Relaxed crystal structures

Na2AuTl (Fm-3m), relaxed in r2SCAN:
{"group": "Fm-3m", "cell": {"a": 7.203}, "sites": [["Na", "8c", 0.25, 0.25, 0.25], ["Au", "4a", 0, 0, 0], ["Tl", "4b", 0.5, 0.5, 0.5]]}

K2AuTl (Cmcm), relaxed in r2SCAN:
{"group": "Cmcm", "cell": {"a": 10.958, "b": 7.54, "c": 7.054}, "sites": [["K", "8g", 0.1686, 0.2963, 0.25], ["Au", "4a", 0, 0, 0], ["Tl", "4c", 0, 0.7148, 0.25]]}

AuTl2As (Cmcm), relaxed in r2SCAN:
{"group": "Cmcm", "cell": {"a": 12.132, "b": 6.296, "c": 5.832}, "sites": [["Tl", "8g", 0.1629, 0.309, 0.25], ["Au", "4a", 0, 0, 0], ["As", "4c", 0, 0.6778, 0.25]]}

AuTlAs2 (C2/m), relaxed in r2SCAN:
{"group": "C2/m", "cell": {"a": 11.397, "b": 3.557, "c": 5.958, "beta": 114.58}, "sites": [["Au", "2a", 0, 0, 0], ["Tl", "2c", 0, 0, 0.5], ["As", "4i", 0.2378, 0, 0.1307]]}

AuTlAs2 (C2/m), relaxed in PBEsol:
{"group": "C2/m", "cell": {"a": 11.531, "b": 3.682, "c": 4.52, "beta": 105.92}, "sites": [["Au", "2a", 0, 0, 0], ["Tl", "2d", 0, 0.5, 0.5], ["As", "4i", 0.2265, 0, 0.1595]]}

TlAuS2 (I-42d), relaxed in r2SCAN:
{"group": "I-42d", "cell": {"a": 5.861, "c": 11.898}, "sites": [["Au", "4a", 0, 0, 0], ["Tl", "4b", 0, 0, 0.5], ["S", "8d", 0.2338, 0.25, 0.125]]}

Li2AuN (F-43m), relaxed in PBEsol:
{"group": "F-43m", "cell": {"a": 5.643}, "sites": [["N", "4a", 0, 0, 0], ["Au", "4c", 0.25, 0.25, 0.25], ["Li", "4b", 0.5, 0.5, 0.5], ["Li", "4d", 0.75, 0.75, 0.75]]}

Li2AuP (F-43m), relaxed in r2SCAN:
{"group": "F-43m", "cell": {"a": 6.084}, "sites": [["P", "4a", 0, 0, 0], ["Au", "4c", 0.25, 0.25, 0.25], ["Li", "4b", 0.5, 0.5, 0.5], ["Li", "4d", 0.75, 0.75, 0.75]]}

TlAuO2 (I-42d), relaxed in PBEsol:
{"group": "I-42d", "cell": {"a": 5.91, "c": 6.954}, "sites": [["Au", "4a", 0, 0, 0], ["Tl", "4b", 0, 0, 0.5], ["O", "8d", 0.2554, 0.25, 0.125]]}

AuTl2As (P63/mmc), relaxed in PBEsol:
{"group": "P6_3/mmc", "cell": {"a": 4.387, "c": 12.82}, "sites": [["Tl", "4f", "1/3", "2/3", 0.0933], ["Au", "2b", 0, 0, 0.25], ["As", "2d", "1/3", "2/3", 0.75]]}

AuInO2 (I-42d), relaxed in PBEsol:
{"group": "I-42d", "cell": {"a": 5.248, "c": 9.361}, "sites": [["Au", "4a", 0, 0, 0], ["In", "4b", 0, 0, 0.5], ["O", "8d", 0.2925, 0.25, 0.125]]}
